Crystal record: Cs2RuF2I2Br2 (Fmmm)

This crystal was built from Cs2RuF2Br4 (I4/mmm; itself a constructed crystal) by replacing 50% of the Br by I in an ordered pattern.

How was it computed?
VASP relaxed the cell in HSE06, with PBE PAW potentials (F, Br, Ru_pv, I_GW, Cs_sv), a 520 eV cutoff, Gaussian smearing of 0.02 eV, 25% exact exchange screened at 0.2 1/Å, and energies, forces and stresses corrected to twice the k-points along each axis by r2SCAN's change. A copy was also relaxed with r2SCAN (VASP).

Computing times, on virtual CPUs of a shared Intel Xeon server
Method | k-points | One run
HSE06 (VASP) | 2×2×2 | 7.5 min on 16 CPUs
r2SCAN (VASP) | 5×5×5 | 10 min on 16 CPUs
mBEEF (VASP) | 5×5×5 | 11 min on 12 CPUs
r2SCAN0 (VASP) | 2×2×2 | 11 min on 16 CPUs
One run is the wall time to compute the 9-atom cell from scratch, at fixed geometry with those k-points, plus any analysis of its bands, orbitals and charges, which differs between methods. Semilocal runs correct the energies, forces and stresses of HSE06 (VASP) and r2SCAN0 (VASP) for a coarse k-mesh, and a single run's time leaves them out.

A machine-learned potential finds that this structure, once disturbed, distorts and gains at least 10 meV per atom. Spin-orbit coupling is left out of the properties listed below, though the crystal holds I. The formation energy's elemental references include the Br2 molecule and the I2 molecule. The HSE06 k-mesh is coarse, which can put its gap about 0.05 eV off. The spins were started parallel, and another order may lie lower.

What does the calculation predict?
Band gap (eV): HSE06 gives 2.18, r2SCAN gives 0.84
Formation energy (eV/atom): HSE06 gives −1.556, r2SCAN gives −1.645
Spin moment per atom (μB): HSE06 gives 0.22, r2SCAN gives 0.22
Volume per atom (Å³): HSE06 gives 37.24, r2SCAN gives 35.60

PBEsol in the program VASP disagrees on the band gap, giving 0.20 eV. r2SCAN0 typically makes a semiconductor's gap 0.7 eV too wide. The hybrid r2SCAN0 in the program VASP disagrees on the band gap, giving 2.79 eV. PBEsol+DMFT in the program w2dynamics has no result, as its self-consistent loop didn't settle.

What is known of its stability?
At 0 K, the machine-learned potential SevenNet-0 finds it unstable, with imaginary vibration at the zone centre (down to 30i cm⁻¹).

Where are the atoms?
data_Cs2RuF2I2Br2
_symmetry_space_group_name_H-M 'Fmmm'
_symmetry_Int_Tables_number 69
_cell_length_a 10.641
_cell_length_b 10.685
_cell_length_c 11.79
_cell_angle_alpha 90
_cell_angle_beta 90
_cell_angle_gamma 90
loop_
_atom_site_label
_atom_site_fract_x
_atom_site_fract_y
_atom_site_fract_z
F1 0.1764 0 0
I1 0 0.2541 0
Br1 0 0 0.2131
Ru1 0 0 0
Cs1 0.25 0.25 0.25